Relaxed point defects in LuNbO4 (C2/c)

Each is one defect in a periodic cell, named by the atoms that it adds and removes. Nearby atoms may have rearranged, and its site needn't be the most stable one. Unless it was free, the lattice is the bulk crystal's, which may come from another functional.

One interstitial K atom (KLu10Nb10O40, charge +1), loosely relaxed in r2SCAN:
61
Lattice="7.1217 5.4164 3.7574 7.1217 -5.4164 3.7574 3.291 5.4164 -7.4856" pbc="T T T"
O 4.148 5.05 -6.378
O 5.72 3.007 -4.957
O 6.167 5.657 -4.815
Lu 7.803 3.953 -4.707
Nb 4.284 4.195 -4.645
O 2.803 3.093 -4.383
O 7.55 2.273 -3.167
O 11.002 7.701 -3.12
O 11.382 5.02 -2.956
Nb 6.085 1.165 -2.893
Lu 9.576 1.388 -2.827
Nb 9.576 6.498 -2.829
O 7.769 5.021 -2.701
O 4.615 2.297 -2.53
O 11.599 2.271 -2.484
O 8.15 7.702 -2.534
O 9.314 3.049 -1.256
O 6.208 0.397 -1.129
O 9.741 5.713 -1.066
Lu 7.865 -1.415 -1.027
Lu 4.368 3.84 -0.963
Nb 14.874 4.191 -1.013
O 9.427 0.265 -0.914
Lu 11.351 3.955 -0.949
Nb 7.896 4.26 -0.867
O 2.533 0.398 -0.794
O 12.975 5.66 -0.839
O 13.434 3.006 -0.701
O 6.434 5.83 -0.726
O 6.407 3.136 -0.647
O 11.079 2.205 0.508
O 4.127 2.299 0.612
Nb 9.489 1.199 0.748
O 14.997 5.05 0.721
O 4.588 -0.3 0.818
Lu 13.353 1.355 0.796
O 11.562 -0.369 0.863
O 7.703 -0.325 0.933
Lu 6.148 1.403 0.917
O 8.159 5.093 0.899
Lu 9.717 6.82 0.913
Nb 2.656 1.167 0.968
O 11.271 5.116 1.016
O 8.153 2.422 1.154
O 12.93 3.239 2.364
O 9.455 -2.287 2.484
O 5.939 3.088 2.461
O 9.43 0.405 2.559
Nb 7.965 -1.161 2.695
K 11.491 1.379 2.794
Nb 11.492 4.413 2.795
O 6.122 0.294 2.895
Lu 7.998 4 2.859
O 6.547 -2.37 3.091
O 10.055 3.241 3.22
O 14.831 2.428 4.446
O 11.415 -0.368 4.728
Nb 13.496 1.201 4.843
Lu 9.63 1.35 4.791
O 11.904 2.205 5.08
O 13.55 0.261 6.503

One interstitial K atom (KLu10Nb10O40, charge -1), loosely relaxed in r2SCAN:
61
Lattice="7.1217 5.4164 3.7574 7.1217 -5.4164 3.7574 3.291 5.4164 -7.4856" pbc="T T T"
O 4.177 4.993 -6.314
O 5.677 3.002 -4.942
O 6.241 5.752 -4.858
Lu 7.693 4.017 -4.675
Nb 4.206 4.124 -4.639
O 2.605 3.186 -4.283
O 9.583 3.228 -4.034
O 11.078 7.709 -3.197
O 11.396 5.02 -3.128
O 7.439 2.478 -2.986
Nb 9.663 6.495 -2.975
Nb 6.014 1.258 -2.948
O 8.32 7.938 -2.941
Lu 9.53 1.456 -2.78
O 4.526 2.376 -2.563
O 7.705 5.203 -2.638
O 11.578 2.274 -2.527
O 6.133 0.412 -1.157
O 9.354 3.134 -1.197
O 9.836 5.849 -1.155
Lu 7.858 -1.024 -1.105
Lu 4.373 4.03 -0.98
Nb 7.803 4.148 -0.971
Lu 11.403 4.071 -1.048
Nb 15.064 4.173 -0.884
O 12.867 5.802 -0.856
O 2.506 0.233 -0.774
O 9.495 0.415 -0.817
O 5.898 5.642 -0.762
O 13.378 3.123 -0.7
K 7.729 7.127 -0.731
O 6.371 3.03 -0.638
O 4.15 2.187 0.541
O 11.179 2.386 0.612
O 4.591 -0.481 0.739
O 11.614 -0.286 0.724
Lu 13.166 1.471 0.746
O 8.039 5.032 0.751
O 14.905 5.324 0.766
Nb 2.653 1.174 0.93
Nb 9.735 1.232 0.942
Lu 6.163 1.342 0.868
O 7.754 -0.412 0.995
O 11.243 5.106 1.041
Lu 9.7 6.791 1.137
O 8.232 2.271 1.227
O 7.493 -3.207 1.527
O 6.059 3.145 2.148
O 13.062 3.185 2.389
O 9.542 -2.339 2.595
Nb 7.84 -1.51 2.606
O 9.96 0.346 2.588
Nb 11.513 4.206 2.741
O 6.017 0.295 2.809
Lu 8.043 3.959 2.816
O 10.115 3.004 3.099
Lu 9.747 1.282 4.603
O 11.227 -0.513 4.767
Nb 12.924 0.723 5.012
O 11.758 2.148 5.239
O 13.672 0.123 6.758

One interstitial K atom (KLu10Nb10O40, charge -3), loosely relaxed in r2SCAN:
61
Lattice="7.1217 5.4164 3.7574 7.1217 -5.4164 3.7574 3.291 5.4164 -7.4856" pbc="T T T"
O 3.964 4.924 -6.388
O 5.602 3.021 -4.992
O 6.067 5.665 -4.883
Lu 7.663 3.934 -4.711
Nb 4.193 4.225 -4.632
O 2.644 3.183 -4.27
O 9.596 3.004 -4.148
O 8.207 7.629 -3.432
O 7.446 2.23 -3.115
Nb 9.884 6.064 -3.136
O 11.686 4.92 -2.881
Nb 5.943 1.212 -2.78
Lu 9.528 1.314 -2.753
O 7.724 5.017 -2.654
Lu 2.469 1.545 -2.578
O 4.502 2.384 -2.492
O 11.542 2.183 -2.436
O 9.377 3.031 -1.347
K 7.991 7.081 -1.166
O 9.821 5.606 -1.095
O 6.222 0.392 -1.024
Lu 11.34 4.023 -0.923
Nb 7.952 4.132 -0.877
O 2.294 0.361 -0.773
O 13.307 3.082 -0.77
Lu 4.319 4.079 -0.822
Lu 7.858 -1.061 -0.673
O 9.588 0.409 -0.707
O 6.338 3.135 -0.691
Nb 15.019 3.915 -0.7
O 12.895 5.757 -0.687
O 4.185 2.259 0.634
O 11.216 2.386 0.648
O 4.348 -0.443 0.661
Lu 13.15 1.377 0.72
O 11.593 -0.306 0.833
O 7.959 5.288 0.778
Nb 2.659 1.213 0.896
Lu 6.242 1.5 0.892
O 15.083 4.956 0.949
O 7.424 -2.81 1.005
O 8.31 2.564 1.008
Nb 9.72 1.269 1.086
O 7.958 -0.025 1.161
O 11.222 5.135 1.181
O 6.146 3.222 2.156
O 13.142 3.186 2.354
O 5.854 0.109 2.561
O 9.451 -2.287 2.659
O 10.038 0.424 2.749
Nb 7.689 -1.21 2.813
Lu 8.02 4.006 2.799
Nb 11.526 4.095 2.754
O 12.974 0.456 2.998
O 10.015 3 2.982
O 7.802 2.129 4.104
Nb 13.161 1.05 4.848
Lu 9.774 1.294 4.761
O 11.464 -0.396 5.004
O 11.737 2.325 4.972
O 13.464 0.245 6.573

One interstitial K atom (KLu10Nb10O40, charge -2, atomic moments summing to 0.9 μB), loosely relaxed in r2SCAN:
61
Lattice="7.1217 5.4164 3.7574 7.1217 -5.4164 3.7574 3.291 5.4164 -7.4856" pbc="T T T"
O 4.184 5.096 -6.392
O 5.646 3.077 -4.914
O 6.126 5.708 -4.767
Lu 7.757 3.971 -4.703
Nb 4.226 4.309 -4.6
O 2.83 3.102 -4.353
O 7.511 2.301 -3.132
O 10.942 7.725 -3.111
Nb 6.048 1.162 -2.869
O 11.307 5.025 -2.931
Lu 9.557 1.419 -2.81
Nb 9.56 6.479 -2.816
O 7.803 5.036 -2.702
O 4.602 2.322 -2.47
O 11.604 2.294 -2.483
O 8.184 7.734 -2.518
O 9.288 3.072 -1.227
O 6.223 0.437 -1.098
Lu 7.867 -1.389 -1.005
Nb 14.9 4.308 -1.018
O 9.712 5.736 -1.031
O 9.549 0.236 -0.928
Lu 4.339 3.894 -0.944
Lu 11.358 3.972 -0.924
O 12.994 5.709 -0.859
O 2.487 0.428 -0.797
Nb 7.859 4.317 -0.836
O 6.458 5.865 -0.792
O 13.474 3.083 -0.71
O 6.377 3.181 -0.607
O 11.168 2.267 0.462
O 4.102 2.319 0.583
Nb 9.49 1.253 0.777
Lu 13.339 1.476 0.826
O 14.939 5.103 0.77
O 4.532 -0.256 0.879
O 7.695 -0.28 0.94
O 11.544 -0.31 0.925
Lu 6.141 1.437 0.922
O 8.139 5.132 0.924
Lu 9.689 6.849 0.938
Nb 2.654 1.159 0.971
O 11.298 5.163 0.981
O 8.103 2.461 1.264
O 13.017 3.276 2.304
O 9.441 -2.261 2.484
O 5.882 3.098 2.462
Nb 7.964 -1.111 2.691
O 9.409 0.406 2.659
K 11.485 1.495 2.813
Nb 11.477 4.452 2.808
O 6.119 0.311 2.887
Lu 7.969 4.021 2.864
O 6.538 -2.36 3.081
O 9.941 3.268 3.31
O 14.852 2.48 4.368
O 11.423 -0.312 4.699
Lu 9.616 1.469 4.791
Nb 13.47 1.263 4.859
O 11.778 2.263 5.162
O 13.411 0.233 6.554

One interstitial K atom (KLu10Nb10O40, atomic moments summing to 1 μB), loosely relaxed in r2SCAN:
61
Lattice="7.1217 5.4164 3.7574 7.1217 -5.4164 3.7574 3.291 5.4164 -7.4856" pbc="T T T"
O 4.176 5.053 -6.4
O 5.693 3.023 -4.95
O 6.173 5.664 -4.812
Lu 7.796 3.942 -4.714
Nb 4.258 4.225 -4.636
O 2.812 3.077 -4.386
O 7.545 2.272 -3.158
O 10.992 7.697 -3.131
Nb 6.08 1.161 -2.89
O 11.356 5.004 -2.949
Lu 9.575 1.383 -2.826
Nb 9.576 6.482 -2.828
O 7.794 5.006 -2.707
O 4.607 2.289 -2.521
O 11.605 2.27 -2.493
O 8.161 7.698 -2.521
O 9.315 3.039 -1.248
O 6.201 0.402 -1.123
O 9.742 5.708 -1.056
Lu 7.876 -1.414 -1.015
Lu 4.367 3.838 -0.961
Nb 14.896 4.226 -1.017
O 9.502 0.234 -0.918
Lu 11.359 3.942 -0.941
Nb 7.892 4.264 -0.857
O 2.54 0.401 -0.802
O 12.979 5.665 -0.843
O 6.46 5.824 -0.767
O 13.461 3.023 -0.704
O 6.404 3.132 -0.641
O 11.144 2.216 0.484
O 4.131 2.29 0.599
O 14.972 5.054 0.747
O 4.584 -0.3 0.817
Nb 9.511 1.211 0.762
Lu 13.354 1.369 0.796
O 11.573 -0.371 0.878
O 7.704 -0.315 0.928
Lu 6.164 1.406 0.92
O 8.157 5.1 0.905
Lu 9.696 6.821 0.913
Nb 2.658 1.161 0.964
O 11.278 5.117 1.014
O 8.151 2.435 1.189
O 12.936 3.243 2.379
O 9.456 -2.289 2.476
O 5.928 3.077 2.461
O 9.407 0.402 2.6
Nb 7.969 -1.155 2.688
K 11.493 1.365 2.795
Lu 7.984 4.002 2.849
Nb 11.491 4.406 2.794
O 6.119 0.291 2.888
O 6.546 -2.381 3.078
O 10.047 3.242 3.207
O 14.831 2.439 4.403
O 11.411 -0.37 4.712
Nb 13.472 1.213 4.83
Lu 9.63 1.368 4.792
O 11.836 2.216 5.103
O 13.48 0.233 6.509
